Relaxed structures from a DFT study of interstitial H in a stack of amorphous SiO2 between TiN(001) electrodes with 1.7 more O per nm²

They can include metastable forms and reference structures, such as a clean host or a free molecule. Learned potentials proposed many of the starting structures, and made any amorphous part.

A periodic cell (HN65O92Si44Ti65), relaxed in r2SCAN:
267
Lattice="10.79 0 0 0 10.79 0 -0.142 -1.2255 29.3194" pbc="T T T"
N 3.243 2.681 0.049
N 4.907 5.15 0.038
N 2.401 6.875 0.032
N 4.01 9.318 0.044
N 1.557 0.195 0.113
Ti 3.636 0.552 0.094
N 5.747 1.018 0.115
Ti 7.838 1.376 0.131
N 9.936 1.849 0.082
Ti 9.585 3.943 0.088
N 0.782 4.336 0.06
N 9.04 6.023 0.147
Ti 4.433 7.303 0.053
N 6.592 7.692 0.113
N 10.693 8.506 0.136
N 8.254 10.164 0.061
Ti 1.194 2.27 0.197
Ti 2.827 4.747 0.16
Ti 8.652 8.108 0.213
Ti 10.297 10.593 0.222
N 3.672 0.605 2.142
N 5.348 3.106 2.119
N 2.841 4.768 2.141
Ti 4.945 5.171 2.132
N 6.987 5.584 2.123
N 4.484 7.244 2.14
N 6.145 9.741 2.147
Ti 1.607 0.138 2.207
Ti 5.742 1.029 2.162
N 7.812 1.455 2.156
Ti 9.878 1.886 2.191
N 1.189 2.271 2.164
Ti 3.314 2.682 2.161
N 9.465 3.931 2.162
Ti 0.727 4.382 2.192
Ti 9.048 5.972 2.191
N 0.344 6.422 2.155
Ti 2.422 6.889 2.168
Ti 6.533 7.641 2.186
N 8.644 8.083 2.192
Ti 10.77 8.469 2.225
N 2.002 8.909 2.161
Ti 4.051 9.32 2.154
Ti 8.207 10.177 2.206
N 10.301 10.572 2.196
Ti 7.391 3.522 2.272
Ti 3.679 0.612 4.221
Ti 6.966 5.607 4.249
N 1.598 0.187 4.292
N 5.739 1.02 4.282
Ti 7.819 1.418 4.283
N 9.893 1.855 4.317
Ti 1.182 2.267 4.296
N 3.253 2.681 4.266
Ti 5.309 3.105 4.326
N 7.404 3.522 4.286
Ti 9.494 3.93 4.29
N 0.768 4.351 4.289
Ti 2.842 4.763 4.252
N 4.912 5.176 4.268
N 9.058 6.004 4.305
Ti 0.351 6.425 4.289
N 2.412 6.843 4.288
Ti 4.488 7.249 4.286
N 6.561 7.671 4.299
Ti 8.637 8.079 4.323
N 10.727 8.484 4.304
N 4.077 9.33 4.287
Ti 6.16 9.731 4.296
N 8.226 10.148 4.308
Ti 10.296 10.564 4.291
Ti 2.005 8.907 4.367
N 10.308 -0.234 6.422
Ti 1.634 0.178 6.393
N 3.679 0.621 6.425
Ti 5.734 1.022 6.401
N 7.812 1.441 6.443
Ti 9.888 1.852 6.445
N 1.177 2.266 6.369
Ti 3.24 2.658 6.357
N 5.334 3.108 6.407
Ti 7.43 3.538 6.408
Ti 0.729 4.365 6.395
N 2.839 4.762 6.408
Ti 4.94 5.19 6.401
N 6.982 5.587 6.44
Ti 9.033 5.967 6.419
N 0.34 6.414 6.45
Ti 2.425 6.844 6.408
N 4.487 7.257 6.438
Ti 6.551 7.635 6.413
N 8.639 8.068 6.42
Ti 10.724 8.467 6.4
N 2.015 8.903 6.447
Ti 4.094 9.369 6.418
N 6.156 9.736 6.431
Ti 8.206 10.161 6.405
N 9.475 3.918 6.462
Ti 1.206 2.239 8.4
N 3.246 2.716 8.388
Ti 5.332 3.118 8.381
N 0.768 4.31 8.413
Ti 2.833 4.732 8.441
Ti 8.631 8.044 8.417
Ti 10.298 -0.336 8.464
N 1.629 0.181 8.464
N 5.742 1.048 8.534
Ti 7.823 1.403 8.508
N 7.392 3.526 8.522
N 4.896 5.182 8.535
N 9.036 5.992 8.543
N 2.437 6.824 8.522
Ti 4.479 7.246 8.473
N 6.559 7.642 8.471
N 10.708 8.459 8.54
Ti 2.014 8.932 8.475
N 4.075 9.395 8.486
N 8.25 10.141 8.479
Ti 9.448 4.007 8.598
Ti 6.155 9.776 8.597
N 9.929 1.805 8.656
Ti 0.372 6.42 8.653
Ti 3.676 0.704 8.776
Ti 6.935 5.603 8.796
O 0.966 2.116 10.449
O 6.32 9.589 10.446
H 8.46 1.345 10.495
O 0.489 6.028 10.472
O 10.419 -0.087 10.562
O 3.473 1.385 10.574
Si 9.994 1.702 10.588
O 9.574 3.539 10.673
O 6.853 5.752 10.654
O 2.55 4.091 10.822
O 4.092 8.09 10.861
O 1.683 8.848 10.851
Si 2.405 2.432 11.19
Si 1.47 5.224 11.449
Si 5.387 8.924 11.52
Si 0.555 9.831 11.587
O 8.445 7.563 11.765
Si 2.743 7.934 11.775
Si 7.104 6.631 11.964
O 2.401 6.395 12.069
O 10.069 1.89 12.289
Si 9.997 3.511 12.296
O 5.988 7.707 12.38
O 1.385 0.016 12.513
O 0.576 4.375 12.49
O 10.578 8.798 12.533
O 4.893 10.081 12.531
O 2.387 2.307 12.821
Si 9.308 8.003 13.069
O 2.946 8.583 13.245
O 7.257 5.751 13.313
O 9.079 3.994 13.528
Si 1.941 0.987 13.66
O 9.707 6.602 13.803
Si 3.997 9.698 13.817
Si 8.613 5.42 14.119
O 8.526 8.96 14.127
O 3.216 0.224 14.332
O 0.844 1.231 14.818
O 4.945 9.046 14.939
O 8.358 5.441 15.715
Si 8.683 9.268 15.722
O 9.938 -0.498 15.971
Si 0.379 0.562 16.227
O 7.178 9.707 16.266
O 9.167 7.894 16.42
Si 5.606 9.197 16.403
Si 9.12 6.34 16.833
O 1.789 0.077 16.914
O 10.564 5.651 17.073
O 4.506 -0.654 17.192
O 10.509 1.677 17.181
O 5.648 7.745 17.15
Si 2.993 -0.523 17.833
O 2.376 8.79 18.137
O 8.408 6.331 18.278
O 1.902 6.103 18.373
Si 0.528 5.241 18.456
O 0.571 3.629 18.622
Si 10.536 2.225 18.693
Si 5.585 7.352 18.726
O 6.057 5.805 18.955
Si 2.525 7.455 19.022
O 3.274 0.39 19.164
O 8.992 2.316 19.227
O 4.09 7.284 19.303
O 6.315 8.618 19.482
O 0.538 1.176 19.64
O 6.906 0.555 19.729
O 10.455 5.723 19.754
Si 8.941 6.278 19.806
O 6.642 3.205 19.957
Si 7.684 1.948 20.135
Si 6.465 4.816 20.186
Si 6.372 -0.841 20.438
O 8.974 7.744 20.423
O 1.828 7.722 20.466
O 7.934 5.332 20.655
Si 3.477 0.293 20.781
O 10.144 -0.811 20.915
O 4.851 -0.585 21.012
Si 0.508 0.323 21.017
O 2.469 5.181 20.955
O 2.011 -0.251 21.301
O 5.301 5.062 21.279
Si 9.019 8.953 21.472
O 3.692 1.665 21.65
Si 2.002 6.627 21.637
O 7.523 9.597 21.55
O 8.189 1.722 21.675
Si 3.831 5.188 21.905
O 0.019 1.314 22.2
O 0.69 6.638 22.527
O 3.417 6.674 22.509
Si 9.353 1.672 22.81
O 9.504 8.402 22.917
O 3.662 4.008 22.959
Si 3.692 2.407 23.099
O 9.114 5.837 23.185
O 9.502 3.172 23.389
Si 10.195 7.02 23.417
O 7.088 4.09 23.725
O 5.144 2.149 23.834
O 2.334 2.077 23.94
Si 8.666 4.461 23.896
O 9.038 0.571 23.99
Si 6.118 3.15 24.654
O -0.044 7.201 24.929
O 3.879 0.119 25.109
O 1.783 9.198 25.05
Si 1.444 2.176 25.29
O 0.318 1.03 25.449
O 9.068 4.719 25.435
Si 9.7 0.218 25.455
O 0.678 3.572 25.526
O 5.132 4.14 25.486
O 4.145 8.228 25.533
O 6.29 6.578 25.583
O 7.132 2.409 25.676
Si 3.223 9.522 25.681
Si 0.555 8.42 25.82
O 10.106 9.492 25.876
Si 10.221 4.153 26.4
Si 5.798 5.25 26.436
Si 5.297 7.564 26.43
O 2.498 1.957 26.521
O 8.623 0.617 26.619
Si 3.742 0.913 26.567
Si 7.966 2.08 27.022
O 3.238 -0.571 27.238
O 9.399 2.949 27.215
O 4.646 6.19 27.239
O 1.219 7.962 27.218
O 4.995 1.57 27.255
O 6.887 4.61 27.384
O 0.001 5.215 27.423
O 6.001 8.592 27.391
N 7.383 2.113 28.663
Ti 1.724 7.712 29.041
Ti 5.115 1.834 29.163
Ti 6.848 4.482 29.285
Ti 0.198 5.229 29.283
Ti 6.072 8.52 29.291

A periodic cell (HN65O92Si44Ti65), relaxed in r2SCAN:
267
Lattice="10.79 0 0 0 10.79 0 -0.142 -1.2255 29.3194" pbc="T T T"
N 3.234 2.681 0.048
N 4.902 5.152 0.032
N 2.394 6.874 0.026
Ti 4.429 7.303 0.049
N 4.003 9.321 0.041
N 1.549 0.197 0.112
Ti 3.628 0.55 0.092
N 5.74 1.017 0.123
Ti 7.827 1.377 0.128
N 9.927 1.848 0.091
Ti 9.574 3.946 0.085
N 0.775 4.337 0.054
N 9.033 6.022 0.141
N 6.582 7.691 0.11
N 10.684 8.507 0.133
N 8.246 10.167 0.056
Ti 1.191 2.269 0.196
Ti 2.818 4.75 0.154
Ti 8.644 8.106 0.21
Ti 10.287 10.592 0.219
N 5.339 3.107 2.119
N 2.833 4.767 2.133
Ti 4.937 5.17 2.126
N 6.98 5.585 2.121
N 0.335 6.423 2.149
N 4.477 7.245 2.136
N 6.137 9.742 2.148
Ti 1.599 0.14 2.205
N 3.663 0.608 2.153
Ti 5.731 1.03 2.165
N 7.803 1.454 2.159
Ti 9.868 1.887 2.191
N 1.18 2.271 2.163
Ti 3.31 2.679 2.157
N 9.455 3.931 2.159
Ti 0.719 4.38 2.185
Ti 9.041 5.972 2.183
Ti 2.412 6.89 2.165
Ti 6.528 7.646 2.184
N 8.634 8.082 2.189
Ti 10.758 8.469 2.218
N 1.994 8.912 2.155
Ti 4.046 9.326 2.153
Ti 8.195 10.178 2.203
N 10.292 10.573 2.194
Ti 7.383 3.521 2.272
Ti 3.664 0.61 4.245
Ti 2.834 4.769 4.245
N 1.588 0.187 4.29
N 5.726 1.022 4.3
Ti 7.802 1.415 4.305
N 9.884 1.857 4.315
Ti 1.18 2.271 4.295
N 3.245 2.685 4.263
Ti 5.298 3.112 4.32
N 7.392 3.524 4.283
Ti 9.483 3.938 4.286
N 0.758 4.356 4.282
N 4.902 5.182 4.259
Ti 6.956 5.613 4.253
N 9.051 6.007 4.299
Ti 0.342 6.425 4.284
N 2.403 6.845 4.28
Ti 4.48 7.249 4.278
N 6.553 7.669 4.289
Ti 8.633 8.079 4.31
N 10.722 8.481 4.299
N 4.067 9.328 4.287
Ti 6.151 9.725 4.305
N 8.218 10.146 4.302
Ti 10.292 10.562 4.298
Ti 1.997 8.908 4.356
N 10.3 -0.23 6.423
Ti 1.614 0.179 6.391
Ti 5.725 1.017 6.397
N 7.806 1.441 6.418
Ti 9.874 1.856 6.387
N 1.162 2.269 6.362
Ti 3.223 2.677 6.351
N 5.32 3.111 6.401
Ti 7.415 3.554 6.393
Ti 0.719 4.369 6.383
N 2.826 4.769 6.391
Ti 4.926 5.194 6.392
N 6.977 5.592 6.441
Ti 9.041 5.96 6.418
N 0.33 6.415 6.448
Ti 2.404 6.845 6.389
N 4.478 7.256 6.424
Ti 6.552 7.644 6.386
N 8.638 8.064 6.413
Ti 10.716 8.471 6.399
N 2.003 8.906 6.443
Ti 4.082 9.354 6.419
N 6.149 9.731 6.429
Ti 8.21 10.146 6.395
N 3.665 0.624 6.454
N 9.467 3.915 6.456
Ti 7.84 1.423 8.397
Ti 1.228 2.283 8.378
N 3.225 2.738 8.378
Ti 5.29 3.204 8.368
N 0.752 4.306 8.419
Ti 2.819 4.75 8.422
Ti 8.655 8.042 8.413
Ti 10.299 -0.323 8.464
N 1.605 0.179 8.494
N 7.382 3.522 8.512
N 4.881 5.195 8.54
N 9.046 5.99 8.547
N 2.425 6.832 8.513
Ti 4.458 7.234 8.458
N 6.555 7.652 8.485
Ti 1.996 8.91 8.472
N 4.06 9.382 8.481
Ti 6.199 9.636 8.547
N 8.242 10.137 8.48
Ti 3.558 0.659 8.649
Ti 9.436 4.002 8.586
N 10.705 8.453 8.552
N 5.772 1.082 8.658
Ti 6.943 5.623 8.75
Ti 0.364 6.408 8.658
N 9.851 1.767 8.898
H 5.67 0.98 9.678
O 6.284 9.68 10.436
O 3.632 1.439 10.547
O 1.142 2.149 10.477
O 0.532 6.006 10.486
O 10.456 -0.037 10.636
Si 10.322 1.755 10.631
O 6.896 5.772 10.629
O 9.617 3.515 10.72
O 2.641 4.13 10.863
O 4.096 8.112 10.892
O 1.678 8.837 10.899
Si 2.598 2.469 11.207
Si 1.515 5.227 11.476
Si 5.4 8.956 11.515
Si 0.595 9.848 11.645
O 8.506 7.584 11.761
Si 2.76 7.944 11.816
Si 7.154 6.653 11.93
O 2.411 6.411 12.125
O 10.118 1.882 12.297
Si 10.024 3.525 12.335
O 6.049 7.741 12.342
O 1.47 0.046 12.519
O 0.623 4.356 12.513
O 10.598 8.863 12.621
O 4.925 10.093 12.559
O 2.514 2.317 12.837
Si 9.332 8.017 13.091
O 7.298 5.763 13.278
O 2.975 8.596 13.285
O 9.108 3.994 13.569
Si 2.027 1.008 13.677
O 9.739 6.607 13.808
Si 4.043 9.699 13.848
Si 8.63 5.439 14.123
O 8.517 8.941 14.153
O 3.277 0.231 14.374
O 0.903 1.252 14.812
O 5.002 9.04 14.954
O 8.346 5.482 15.713
Si 8.714 9.272 15.739
O 9.975 -0.488 15.944
Si 0.418 0.57 16.214
O 7.218 9.712 16.303
O 9.221 7.907 16.443
Si 5.646 9.192 16.425
Si 9.127 6.351 16.845
O 1.819 0.075 16.907
O 10.549 5.617 17.078
O 4.534 -0.666 17.205
O 10.54 1.68 17.168
O 5.688 7.735 17.157
Si 3.015 -0.533 17.833
O 2.392 8.778 18.12
O 8.41 6.351 18.286
O 1.894 6.095 18.361
Si 0.525 5.226 18.461
O 0.575 3.616 18.639
Si 10.545 2.208 18.688
Si 5.6 7.33 18.729
O 6.066 5.781 18.949
Si 2.531 7.442 19.007
O 3.284 0.375 19.167
O 8.996 2.285 19.208
O 4.095 7.256 19.279
O 6.316 8.593 19.503
O 0.541 1.149 19.628
O 6.909 0.532 19.727
O 10.454 5.716 19.756
Si 8.941 6.271 19.816
O 6.649 3.183 19.944
Si 7.691 1.925 20.126
Si 6.468 4.791 20.18
Si 6.374 9.932 20.449
O 1.84 7.72 20.451
O 8.971 7.728 20.451
O 7.937 5.309 20.65
Si 3.481 0.281 20.786
O 10.146 -0.826 20.92
O 2.466 5.18 20.946
O 4.853 -0.598 21.02
Si 0.512 0.308 21.014
O 2.014 -0.266 21.3
O 5.298 5.033 21.267
Si 9.02 8.946 21.489
O 3.69 1.655 21.649
Si 2.01 6.631 21.628
O 7.525 9.59 21.563
O 8.198 1.71 21.664
Si 3.83 5.178 21.894
O 0.025 1.309 22.189
O 0.702 6.659 22.522
O 3.43 6.67 22.493
Si 9.36 1.665 22.803
O 9.505 8.401 22.936
O 3.648 4.002 22.951
Si 3.689 2.402 23.098
O 9.133 5.829 23.173
O 9.508 3.165 23.377
Si 10.206 7.018 23.42
O 7.095 4.087 23.709
O 5.145 2.152 23.824
O 2.333 2.07 23.939
Si 8.674 4.455 23.885
O 9.045 0.563 23.981
Si 6.123 3.152 24.643
O -0.033 7.193 24.932
O 3.879 0.122 25.11
O 1.785 9.197 25.051
Si 1.443 2.172 25.29
O 0.318 1.025 25.446
O 9.068 4.714 25.424
Si 9.702 0.211 25.45
O 0.676 3.568 25.521
O 5.139 4.148 25.47
O 4.148 8.232 25.526
O 6.296 6.585 25.58
O 7.133 2.408 25.664
Si 3.225 9.524 25.68
Si 0.559 8.416 25.823
O 10.107 9.486 25.871
Si 10.217 4.15 26.395
Si 5.799 5.255 26.428
Si 5.298 7.567 26.427
O 2.497 1.958 26.52
O 8.622 0.613 26.609
Si 3.742 0.915 26.568
Si 7.963 2.076 27.014
O 3.239 -0.57 27.238
O 9.396 2.945 27.208
O 4.645 6.191 27.231
O 1.22 7.962 27.222
O 4.995 1.571 27.257
O 6.885 4.61 27.377
O -0.006 5.215 27.415
O 5.997 8.596 27.391
N 7.379 2.108 28.652
Ti 1.72 7.713 29.052
Ti 5.11 1.838 29.17
Ti 6.836 4.481 29.279
Ti 0.192 5.228 29.275
Ti 6.063 8.522 29.292
